Relaxed structures from a DFT study of the hcp Ru(0001) / 7.3 F atoms per nm² / CsCl-type NiAl(110) junction

They can include metastable forms and reference structures, such as a clean host or a free molecule. Learned potentials proposed many of the starting structures, and made any amorphous part.

One of the parted halves (Al38F6Ni38), relaxed in r2SCAN with the first 28 atoms held:
82
Lattice="7.0849 0 0 2.4468 11.5407 0 0 0 35" pbc="T T F"
Ni 6.207 0.562 25.314
Al 3.851 1.387 25.314
Ni 1.496 2.211 25.314
Al 6.225 3.035 25.314
Ni 3.869 3.86 25.314
Al 1.514 4.684 25.314
Ni 6.243 5.508 25.314
Al 3.888 6.333 25.314
Ni 1.532 7.157 25.314
Al 6.261 7.981 25.314
Ni 3.906 8.806 25.314
Al 8.635 9.63 25.314
Ni 6.28 10.454 25.314
Al 3.924 11.279 25.314
Ni 2.664 0.562 27.331
Al 0.309 1.387 27.331
Ni 5.038 2.211 27.331
Al 2.682 3.035 27.331
Ni 7.412 3.86 27.331
Al 5.056 4.684 27.331
Ni 2.701 5.508 27.331
Al 7.43 6.333 27.331
Ni 5.075 7.157 27.331
Al 2.719 7.981 27.331
Ni 7.448 8.806 27.331
Al 5.093 9.63 27.331
Ni 2.737 10.454 27.331
Al 7.467 11.279 27.331
F 8.361 9.145 15.949
F 3.693 10.63 16.139
F 5.682 6.585 16.295
F 3.02 6.831 16.56
Al 9.112 10.286 16.872
Al 1.547 0.645 17.05
Al 1.955 5.395 17.074
Ni 1.341 2.975 17.328
Al 5.964 3.199 17.351
Ni 6.771 5.334 17.386
Ni 6.114 0.909 17.468
Ni 3.695 1.634 17.496
Ni 3.747 4.008 17.638
Al 4.501 6.52 17.575
F 4.9 8.231 18.109
F 2.784 9.378 18.222
Al 7.305 11.441 19.121
Al 4.352 9.579 19.199
Ni 2.53 0.399 19.305
Al 7.368 1.396 19.315
Ni 5.149 4.964 19.303
Ni 5.043 2.361 19.432
Al 2.638 2.938 19.354
Ni 7.397 3.893 19.387
Ni 2.71 5.396 19.379
Al 7.494 6.286 19.373
Al 3.984 6.385 21.12
Ni 6.27 10.405 21.126
Al 8.648 9.604 21.207
Ni 6.108 0.549 21.268
Al 3.795 1.367 21.299
Ni 1.451 2.167 21.306
Al 6.225 3.081 21.331
Ni 3.906 3.877 21.288
Al 1.547 4.662 21.345
Ni 1.604 7.15 21.272
Al 6.292 7.987 21.254
Al 3.851 11.254 21.3
Ni 6.313 5.531 21.374
Ni 3.93 8.812 21.405
Ni 2.639 0.564 23.311
Al 7.36 1.374 23.305
Ni 5.017 2.192 23.304
Al 2.684 3.034 23.298
Ni 7.416 3.855 23.334
Al 5.071 4.686 23.312
Ni 2.759 5.503 23.283
Al 7.472 6.341 23.311
Ni 5.084 7.16 23.276
Al 2.723 7.964 23.311
Ni 7.469 8.802 23.279
Al 5.123 9.646 23.301
Ni 2.724 10.44 23.302
Al 7.435 11.254 23.275

One of the parted halves (Ru65), relaxed in r2SCAN with the first 26 atoms held:
65
Lattice="7.0849 0 0 2.4468 11.5407 0 0 0 35" pbc="T T F"
Ru 3.029 0.592 6.5
Ru 0.493 1.479 6.5
Ru 5.041 2.367 6.5
Ru 2.504 3.255 6.5
Ru 7.052 4.143 6.5
Ru 4.515 5.03 6.5
Ru 1.979 5.918 6.5
Ru 6.527 6.806 6.5
Ru 3.99 7.694 6.5
Ru 8.538 8.581 6.5
Ru 6.002 9.469 6.5
Ru 3.465 10.357 6.5
Ru 8.013 11.245 6.5
Ru 0.003 0 8.635
Ru 4.551 0.888 8.635
Ru 2.014 1.776 8.635
Ru 6.562 2.663 8.635
Ru 4.026 3.551 8.635
Ru 1.489 4.439 8.635
Ru 6.037 5.327 8.635
Ru 3.5 6.214 8.635
Ru 8.048 7.102 8.635
Ru 5.512 7.99 8.635
Ru 2.975 8.878 8.635
Ru 7.523 9.765 8.635
Ru 4.986 10.653 8.635
Ru 3.026 0.594 10.772
Ru 0.489 1.482 10.772
Ru 5.038 2.37 10.772
Ru 2.501 3.257 10.772
Ru 7.049 4.145 10.772
Ru 4.513 5.033 10.772
Ru 1.976 5.921 10.772
Ru 6.524 6.808 10.772
Ru 3.987 7.696 10.772
Ru 8.535 8.584 10.772
Ru 5.999 9.472 10.772
Ru 3.462 10.359 10.772
Ru 8.01 11.247 10.772
Ru 0 0 12.925
Ru 4.549 0.888 12.925
Ru 2.012 1.776 12.925
Ru 6.56 2.663 12.925
Ru 4.023 3.551 12.925
Ru 1.487 4.439 12.925
Ru 6.035 5.327 12.926
Ru 3.498 6.215 12.925
Ru 8.046 7.102 12.926
Ru 5.51 7.99 12.925
Ru 2.973 8.877 12.925
Ru 7.521 9.765 12.925
Ru 4.984 10.653 12.925
Ru 3.025 0.591 14.981
Ru 0.488 1.478 14.981
Ru 5.036 2.366 14.981
Ru 2.499 3.253 14.981
Ru 7.048 4.142 14.981
Ru 4.511 5.029 14.981
Ru 1.973 5.917 14.981
Ru 6.521 6.804 14.981
Ru 3.985 7.693 14.981
Ru 8.534 8.58 14.981
Ru 5.996 9.468 14.981
Ru 3.46 10.356 14.98
Ru 8.007 11.243 14.981

One of the parted halves (Al38F6Ni38), relaxed in r2SCAN with the first 28 atoms held:
82
Lattice="7.0849 0 0 2.4468 11.5407 0 0 0 35" pbc="T T F"
Ni 6.207 0.562 25.314
Al 3.851 1.387 25.314
Ni 1.496 2.211 25.314
Al 6.225 3.035 25.314
Ni 3.869 3.86 25.314
Al 1.514 4.684 25.314
Ni 6.243 5.508 25.314
Al 3.888 6.333 25.314
Ni 1.532 7.157 25.314
Al 6.261 7.981 25.314
Ni 3.906 8.806 25.314
Al 8.635 9.63 25.314
Ni 6.28 10.454 25.314
Al 3.924 11.279 25.314
Ni 2.664 0.562 27.331
Al 0.309 1.387 27.331
Ni 5.038 2.211 27.331
Al 2.682 3.035 27.331
Ni 7.412 3.86 27.331
Al 5.056 4.684 27.331
Ni 2.701 5.508 27.331
Al 7.43 6.333 27.331
Ni 5.075 7.157 27.331
Al 2.719 7.981 27.331
Ni 7.448 8.806 27.331
Al 5.093 9.63 27.331
Ni 2.737 10.454 27.331
Al 7.467 11.279 27.331
F 7.424 10.211 15.284
F 7.529 5.729 15.971
F 4.826 10.767 15.996
Al 6.604 10.878 16.549
F 2.782 6.691 16.579
Al 1.607 0.458 17.054
Al 1.692 5.202 17.057
Ni 6.265 0.858 17.323
Ni 1.408 2.728 17.433
Al 5.994 3.157 17.375
Ni 6.165 5.513 17.426
Ni 3.864 1.539 17.499
Ni 3.711 3.976 17.592
F 6.303 9.476 17.7
Al 4.042 6.566 17.861
F 4.147 8.362 18.138
Al 5.091 9.595 19.134
Al 4.989 0.063 19.204
Ni 2.587 0.484 19.319
Al 7.371 1.413 19.288
Al 7.325 6.293 19.348
Al 2.664 2.981 19.399
Ni 7.367 3.899 19.369
Ni 5.028 4.95 19.361
Ni 2.536 5.394 19.369
Ni 5.043 2.467 19.495
Al 3.92 6.381 21.117
Ni 6.299 10.444 21.114
Ni 1.56 7.152 21.241
Al 6.288 7.996 21.243
Al 8.664 9.61 21.183
Al 3.866 11.233 21.236
Ni 6.149 0.582 21.287
Al 3.804 1.396 21.33
Ni 1.437 2.151 21.315
Ni 3.872 3.912 21.34
Al 6.226 3.099 21.37
Al 1.496 4.662 21.37
Ni 6.27 5.527 21.397
Ni 3.96 8.823 21.355
Ni 2.636 0.553 23.305
Al 7.369 1.373 23.319
Ni 5.014 2.2 23.321
Al 2.671 3.032 23.31
Al 5.054 4.694 23.335
Ni 2.738 5.512 23.295
Al 7.462 6.354 23.309
Ni 5.08 7.163 23.264
Al 2.729 7.974 23.277
Ni 7.478 8.808 23.26
Al 5.124 9.641 23.287
Ni 2.737 10.445 23.282
Al 7.446 11.259 23.279
Ni 7.407 3.86 23.352
